Relaxed structures from a DFT study of the reaction PH2C(CH3)3(g) → PHC(CH3)3* + H* (dissociative adsorption; PHC(CH3)3 goes to the In atom and H to the P atom) at two top atoms that surface each other across a trough (bare In and bare P) on clean InP(110)

They can include metastable forms, forms that only their symmetry keeps from distorting, and reference structures, such as a clean host or a free molecule. Many lattices were held, and may come from another functional. Learned potentials proposed many of the starting structures, and made any amorphous part.

A slab (4 C, 23 H, 30 In and 31 P atoms), relaxed in r2SCAN+rVV10 with the first 24 atoms held:
88
Lattice="12.4857 0 0 0 11.7716 0 0 0 27.5" pbc="T T F"
H 0 1.01 6
H 4.162 1.01 6
H 8.324 1.01 6
H 0 6.896 6
H 4.162 6.896 6
H 8.324 6.896 6
H 2.081 3.589 6.261
H 6.243 3.589 6.261
H 10.405 3.589 6.261
H 2.081 9.475 6.261
H 6.243 9.475 6.261
H 10.405 9.475 6.261
In 0 0 7.429
In 4.162 0 7.429
In 8.324 0 7.429
P 2.081 4.414 7.429
P 6.243 4.414 7.429
P 10.405 4.414 7.429
In 0 5.886 7.429
In 4.162 5.886 7.429
In 8.324 5.886 7.429
P 2.081 10.3 7.429
P 6.243 10.3 7.429
P 10.405 10.3 7.429
P 4.162 1.393 9.529
P 8.324 1.391 9.531
P 12.484 1.391 9.53
In 2.078 2.867 9.482
In 6.244 2.868 9.484
In 10.404 2.868 9.483
P 0.002 7.278 9.532
P 4.162 7.265 9.537
P 8.323 7.275 9.533
In 2.089 8.75 9.482
In 6.238 8.745 9.475
In 10.405 8.75 9.482
P 2.078 4.302 11.596
P 6.241 4.297 11.606
P 10.401 4.308 11.597
In 0 5.789 11.578
In 4.161 5.781 11.595
In 8.315 5.788 11.582
P 2.084 10.194 11.596
P 6.244 10.19 11.588
P 10.405 10.189 11.598
In 0 11.674 11.575
In 4.167 11.679 11.575
In 8.323 11.675 11.578
P 0.008 1.399 13.651
P 4.167 1.397 13.661
P 8.313 1.391 13.662
In 10.402 2.856 13.741
P 0.005 7.278 13.669
P 4.161 7.256 13.667
P 8.319 7.273 13.673
In 2.097 8.743 13.738
In 6.227 8.74 13.725
In 10.403 8.742 13.744
In 2.095 2.883 13.757
In 6.236 2.887 13.78
In 0.005 5.371 15.316
In 8.314 5.376 15.336
In 4.158 11.282 15.314
In 8.327 11.271 15.315
In 12.467 11.29 15.309
In 4.167 5.558 15.558
P 2.087 4.147 15.963
P 6.238 4.146 15.992
P 10.405 4.141 15.966
P 6.237 10.029 15.958
P 10.404 10.028 15.974
P 2.067 10.051 15.962
H 3.881 8.497 17.588
P 4.274 7.151 17.735
H 1.569 6.054 18.145
H 5.596 7.329 18.197
H 3.466 4.496 18.716
H 1.579 7.747 18.689
C 1.862 6.725 18.957
C 3.36 6.609 19.257
C 3.74 5.154 19.545
H 4.812 5.045 19.735
H 1.296 6.436 19.849
H 3.473 8.553 20.243
H 3.203 4.813 20.436
C 3.736 7.509 20.434
H 4.806 7.458 20.654
H 3.192 7.181 21.326

A slab (4 C, 23 H, 30 In and 31 P atoms), relaxed in r2SCAN+rVV10 with the first 24 atoms held:
88
Lattice="12.4857 0 0 0 11.7716 0 0 0 27.5" pbc="T T F"
H 0 1.01 6
H 4.162 1.01 6
H 8.324 1.01 6
H 0 6.896 6
H 4.162 6.896 6
H 8.324 6.896 6
H 2.081 3.589 6.261
H 6.243 3.589 6.261
H 10.405 3.589 6.261
H 2.081 9.475 6.261
H 6.243 9.475 6.261
H 10.405 9.475 6.261
In 0 0 7.429
In 4.162 0 7.429
In 8.324 0 7.429
P 2.081 4.414 7.429
P 6.243 4.414 7.429
P 10.405 4.414 7.429
In 0 5.886 7.429
In 4.162 5.886 7.429
In 8.324 5.886 7.429
P 2.081 10.3 7.429
P 6.243 10.3 7.429
P 10.405 10.3 7.429
P 4.164 1.398 9.525
P 8.324 1.384 9.537
P 12.481 1.395 9.526
In 2.079 2.87 9.482
In 6.249 2.87 9.483
In 10.398 2.871 9.482
P -0.001 7.275 9.54
P 4.164 7.259 9.546
P 8.322 7.279 9.534
In 2.091 8.734 9.46
In 6.235 8.743 9.473
In 10.403 8.748 9.478
P 2.081 4.311 11.588
P 6.253 4.313 11.59
P 10.392 4.326 11.586
In 4.171 5.788 11.624
In 8.315 5.813 11.598
In 12.484 5.792 11.597
P 2.081 10.199 11.559
P 6.243 10.167 11.605
P 10.393 10.178 11.606
In 4.18 11.664 11.553
In 8.31 11.67 11.587
In 12.47 11.66 11.553
P 4.181 1.429 13.606
P 12.484 1.444 13.588
In 2.13 8.649 13.603
P 8.293 1.405 13.656
In 10.374 2.886 13.727
P 4.169 7.177 13.74
P 0.002 7.253 13.717
P 8.312 7.263 13.717
In 6.196 8.701 13.744
In 10.402 8.722 13.746
In 2.11 2.924 13.766
In 6.228 2.958 13.788
In 8.314 11.295 15.309
In 4.384 11.401 15.302
In 12.256 11.423 15.278
In 0.016 5.318 15.37
In 8.274 5.352 15.393
P 2.074 10.355 15.586
In 4.117 5.675 15.885
P 2.084 4.087 15.981
P 6.194 4.143 16.015
P 10.384 4.117 15.97
P 6.279 9.997 16.005
P 10.369 10.015 16.004
H 2.143 9.472 16.696
P 3.86 7.437 17.714
H 5.248 7.525 18.009
H 1.542 5.633 18.348
H 3.759 4.445 18.603
H 1.292 7.239 19.072
C 1.816 6.284 19.184
C 3.332 6.482 19.26
C 4.027 5.13 19.414
H 5.115 5.237 19.422
H 1.456 5.806 20.103
H 3.725 4.657 20.357
H 3.183 8.346 20.387
C 3.665 7.367 20.464
H 4.743 7.525 20.557
H 3.313 6.886 21.385

A slab (4 C, 23 H, 30 In and 31 P atoms), relaxed in r2SCAN+rVV10 with the first 24 atoms held:
88
Lattice="12.4857 0 0 0 11.7716 0 0 0 27.5" pbc="T T F"
H 0 1.01 6
H 4.162 1.01 6
H 8.324 1.01 6
H 0 6.896 6
H 4.162 6.896 6
H 8.324 6.896 6
H 2.081 3.589 6.261
H 6.243 3.589 6.261
H 10.405 3.589 6.261
H 2.081 9.475 6.261
H 6.243 9.475 6.261
H 10.405 9.475 6.261
In 0 0 7.429
In 4.162 0 7.429
In 8.324 0 7.429
P 2.081 4.414 7.429
P 6.243 4.414 7.429
P 10.405 4.414 7.429
In 0 5.886 7.429
In 4.162 5.886 7.429
In 8.324 5.886 7.429
P 2.081 10.3 7.429
P 6.243 10.3 7.429
P 10.405 10.3 7.429
P 4.161 1.392 9.531
P 8.325 1.39 9.531
P 12.484 1.391 9.532
In 2.079 2.867 9.483
In 6.244 2.865 9.479
In 10.404 2.869 9.483
P 0.002 7.276 9.534
P 4.163 7.266 9.538
P 8.325 7.277 9.533
In 2.088 8.747 9.478
In 6.239 8.745 9.476
In 10.407 8.751 9.481
P 2.078 4.303 11.6
P 6.242 4.303 11.594
P 10.404 4.31 11.598
In 0.002 5.791 11.583
In 4.16 5.782 11.595
In 8.317 5.791 11.582
P 2.08 10.188 11.594
P 6.241 10.187 11.593
P 10.404 10.187 11.598
In 0 11.672 11.575
In 4.161 11.673 11.573
In 8.32 11.671 11.574
P 8.315 1.402 13.647
P 0.012 1.395 13.655
P 4.159 1.402 13.652
In 10.408 2.858 13.74
P 0.006 7.271 13.679
P 4.166 7.251 13.672
P 8.321 7.274 13.676
In 2.101 8.735 13.735
In 6.23 8.738 13.736
In 10.408 8.742 13.746
In 2.089 2.891 13.768
In 6.229 2.887 13.757
In 0.01 5.369 15.335
In 8.321 5.367 15.325
In 4.164 11.289 15.305
In 8.346 11.291 15.303
In 12.483 11.278 15.308
In 4.162 5.547 15.563
P 2.087 4.14 15.986
P 6.241 4.137 15.972
P 10.407 4.134 15.971
P 2.085 10.04 15.96
P 10.409 10.032 15.974
P 6.256 10.059 15.953
H 4.37 8.543 17.465
P 4.054 7.189 17.702
H 6.789 6.132 18.097
H 2.743 7.328 18.205
H 6.788 7.875 18.456
C 6.528 6.886 18.846
H 4.929 4.64 18.891
C 5.045 6.795 19.221
C 4.688 5.375 19.664
H 7.136 6.698 19.737
H 3.625 5.283 19.907
H 4.96 8.829 20.002
C 4.713 7.811 20.315
H 5.263 5.122 20.561
H 3.655 7.781 20.586
H 5.299 7.582 21.212

A slab (4 C, 23 H, 30 In and 31 P atoms), relaxed in r2SCAN+rVV10 with the first 24 atoms held:
88
Lattice="12.4857 0 0 0 11.7716 0 0 0 27.5" pbc="T T F"
H 0 1.01 6
H 4.162 1.01 6
H 8.324 1.01 6
H 0 6.896 6
H 4.162 6.896 6
H 8.324 6.896 6
H 2.081 3.589 6.261
H 6.243 3.589 6.261
H 10.405 3.589 6.261
H 2.081 9.475 6.261
H 6.243 9.475 6.261
H 10.405 9.475 6.261
In 0 0 7.429
In 4.162 0 7.429
In 8.324 0 7.429
P 2.081 4.414 7.429
P 6.243 4.414 7.429
P 10.405 4.414 7.429
In 0 5.886 7.429
In 4.162 5.886 7.429
In 8.324 5.886 7.429
P 2.081 10.3 7.429
P 6.243 10.3 7.429
P 10.405 10.3 7.429
P 4.161 1.393 9.531
P 8.325 1.39 9.532
P 12.484 1.392 9.531
In 2.079 2.867 9.483
In 6.244 2.865 9.479
In 10.404 2.869 9.483
P 0.001 7.277 9.534
P 4.162 7.268 9.536
P 8.324 7.277 9.534
In 2.087 8.747 9.477
In 6.238 8.747 9.477
In 10.406 8.751 9.481
P 2.077 4.303 11.599
P 6.242 4.302 11.595
P 10.403 4.31 11.598
In 0.001 5.791 11.584
In 4.16 5.782 11.59
In 8.317 5.79 11.582
P 2.081 10.192 11.59
P 6.242 10.188 11.594
P 10.405 10.187 11.6
In -0.001 11.673 11.574
In 4.164 11.676 11.575
In 8.322 11.672 11.578
P 0.008 1.397 13.652
P 4.162 1.402 13.656
P 8.313 1.403 13.654
In 10.404 2.861 13.742
P 0.007 7.27 13.681
P 4.164 7.256 13.66
P 8.322 7.274 13.675
In 2.098 8.74 13.728
In 6.23 8.74 13.736
In 10.408 8.741 13.748
In 2.089 2.887 13.764
In 6.231 2.894 13.764
In 0.01 5.366 15.337
In 8.319 5.377 15.334
In 4.168 11.288 15.308
In 8.344 11.29 15.308
In 12.481 11.283 15.308
In 4.154 5.558 15.551
P 2.088 4.136 15.981
P 10.403 4.136 15.972
P 6.233 4.154 15.978
P 2.084 10.044 15.952
P 10.409 10.033 15.976
P 6.257 10.052 15.957
H 4.368 8.537 17.526
P 3.951 7.199 17.679
H 2.606 7.397 18.051
H 6.595 6.049 18.28
H 4.639 4.558 18.797
H 6.602 7.758 18.774
C 6.274 6.752 19.054
C 4.759 6.687 19.267
C 4.318 5.255 19.577
H 3.231 5.179 19.68
H 6.778 6.477 19.986
H 4.632 8.67 20.17
C 4.334 7.64 20.385
H 4.769 4.934 20.522
H 3.253 7.62 20.544
H 4.818 7.337 21.32

A slab (4 C, 23 H, 30 In and 31 P atoms), relaxed in r2SCAN+rVV10 with the first 24 atoms held:
88
Lattice="12.4857 0 0 0 11.7716 0 0 0 27.5" pbc="T T F"
H 0 1.01 6
H 4.162 1.01 6
H 8.324 1.01 6
H 0 6.896 6
H 4.162 6.896 6
H 8.324 6.896 6
H 2.081 3.589 6.261
H 6.243 3.589 6.261
H 10.405 3.589 6.261
H 2.081 9.475 6.261
H 6.243 9.475 6.261
H 10.405 9.475 6.261
In 0 0 7.429
In 4.162 0 7.429
In 8.324 0 7.429
P 2.081 4.414 7.429
P 6.243 4.414 7.429
P 10.405 4.414 7.429
In 0 5.886 7.429
In 4.162 5.886 7.429
In 8.324 5.886 7.429
P 2.081 10.3 7.429
P 6.243 10.3 7.429
P 10.405 10.3 7.429
P -0.001 1.39 9.532
P 4.161 1.392 9.53
P 8.324 1.393 9.529
In 2.079 2.867 9.48
In 6.242 2.867 9.482
In 10.406 2.868 9.482
P 0.002 7.279 9.532
P 4.164 7.266 9.541
P 8.325 7.273 9.535
In 2.089 8.747 9.479
In 6.24 8.744 9.472
In 10.405 8.75 9.48
P 2.078 4.307 11.591
P 6.242 4.302 11.6
P 10.408 4.308 11.597
In 0.001 5.794 11.58
In 4.161 5.785 11.603
In 8.321 5.786 11.584
P 2.08 10.188 11.595
P 6.242 10.188 11.584
P 10.4 10.186 11.597
In 4.163 11.673 11.572
In 8.319 11.675 11.571
In 12.482 11.668 11.572
P 4.162 1.404 13.649
P 8.316 1.407 13.644
P 0.006 1.386 13.653
In 2.083 2.878 13.742
In 10.409 2.859 13.741
P 0.004 7.272 13.677
P 4.164 7.267 13.678
P 8.322 7.27 13.676
In 2.092 8.743 13.742
In 6.238 8.744 13.725
In 10.405 8.742 13.746
In 6.233 2.892 13.77
In 0.001 5.363 15.324
In 8.313 5.373 15.337
In 0.005 11.273 15.315
In 4.162 11.29 15.3
In 8.351 11.293 15.294
In 4.155 5.542 15.528
P 6.259 10.063 15.929
P 2.077 4.127 15.956
P 6.232 4.15 15.985
P 10.4 4.134 15.971
P 2.092 10.035 15.972
P 10.41 10.033 15.973
H 6.517 7.711 17.849
P 3.811 6.52 18.039
H 4.573 9.343 18.091
H 2.495 6.944 18.333
H 3.757 5.263 18.68
C 6.315 7.302 18.844
H 6.594 6.243 18.854
C 4.454 8.977 19.113
C 4.849 7.505 19.234
H 3.419 9.142 19.424
H 6.957 7.828 19.558
H 5.107 9.575 19.757
C 4.595 7.005 20.656
H 4.903 5.963 20.779
H 3.54 7.088 20.932
H 5.175 7.614 21.359
